Relaxed structures: Fm-3m TaC(100) on Pm-3m TmIn3(100)

2 cells of TaC(100) on 1 of TmIn3(100), with [010] along [010]; the film is strained by +2.2% and +2.2% in the plane and −0.4% along its normal. The learned potential PET-MAD placed the film on the substrate, for up to three pairs of terminations. DFT then relaxed up to 6 Å on each side of the interface, with the rest of the substrate held and the rest of the film rigid, and the same atoms of each slab alone.

The slab of Pm-3m TmIn3(100) alone (9 In and 3 Tm atoms), relaxed in r2SCAN+rVV10:
12
Lattice="4.5543 0 0 0 4.5543 0 0 0 25.6" pbc="T T F"
In 0.006 2.274 6.912
In 2.28 4.551 6.911
In 2.277 2.278 9.26
Tm 0 4.553 9.4
In 2.277 0 11.665
In 0 2.277 11.665
Tm 0.001 0 13.937
In 2.278 2.277 13.908
In 2.278 0.001 16.215
In 0.001 2.278 16.215
Tm 0.001 0 18.355
In 2.279 2.277 18.553

The strained slab of Fm-3m TaC(100) alone (12 C and 12 Ta atoms), relaxed in r2SCAN+rVV10:
24
Lattice="4.5543 0 0 0 4.5543 0 0 0 25.6" pbc="T T F"
C 2.292 2.274 7.222
C 0.015 4.552 7.222
Ta 0.015 2.274 7.395
Ta 2.293 4.551 7.395
C 0.015 2.274 9.454
Ta 2.292 2.274 9.506
Ta 0.015 4.551 9.506
C 2.292 4.551 9.454
Ta 0.015 2.275 11.655
C 2.293 2.275 11.697
C 0.015 4.552 11.697
Ta 2.292 4.552 11.655
C 0.015 2.274 13.903
Ta 2.292 2.274 13.903
Ta 0.015 4.551 13.903
C 2.292 4.551 13.903
Ta 0.015 2.273 16.066
C 2.291 2.273 16.136
C 0.014 4.55 16.136
Ta 2.292 4.551 16.066
Ta 2.295 2.276 18.182
Ta 0.018 4.553 18.182
C 0.017 2.274 18.391
C 2.294 4.551 18.391

The interface (12 C, 9 In, 12 Ta and 3 Tm atoms), relaxed in r2SCAN+rVV10:
36
Lattice="4.5543 0 0 0 4.5543 0 0 0 38.4" pbc="T T F"
In 2.273 2.277 6.57
Tm 4.549 0 6.713
In 4.55 2.279 8.948
In 2.272 4.554 8.95
Tm 0 0 11.286
In 2.277 2.277 11.286
In 2.277 0 13.525
In 0 2.277 13.525
In 2.277 2.277 15.729
Tm 0 0 15.828
In 2.277 0.001 18.121
In 4.553 2.277 18.121
C 0.003 2.275 20.51
C 2.28 4.552 20.51
Ta 2.28 2.275 20.642
Ta 0.004 4.552 20.657
C 2.28 2.275 22.743
C 0.004 4.552 22.745
Ta 0.003 2.274 22.773
Ta 2.281 4.553 22.773
Ta 2.283 2.275 24.936
Ta 0.001 4.552 24.945
C 0.002 2.275 24.977
C 2.283 4.552 24.977
Ta 0.003 2.275 27.179
C 2.28 2.275 27.179
C 0.003 4.552 27.179
Ta 2.28 4.552 27.179
Ta 2.28 2.274 29.342
Ta 0.003 4.551 29.342
C 0.002 2.274 29.412
C 2.279 4.551 29.412
Ta 2.283 0 31.459
Ta 0.006 2.277 31.459
C 2.282 2.275 31.667
C 0.005 4.552 31.667

The slab of Pm-3m TmIn3(100) alone (9 In and 3 Tm atoms), relaxed in r2SCAN+rVV10:
12
Lattice="4.5543 0 0 0 4.5543 0 0 0 25.6" pbc="T T F"
In 2.273 2.277 6.905
Tm 4.549 0 7.047
In 4.55 2.279 9.283
In 2.272 4.554 9.285
Tm 0 0 11.621
In 2.277 2.277 11.621
In 2.277 0 13.882
In 0 2.277 13.881
Tm 0.001 0.001 16.119
In 2.278 2.278 16.235
In 2.278 0.001 18.555
In 0.001 2.278 18.554
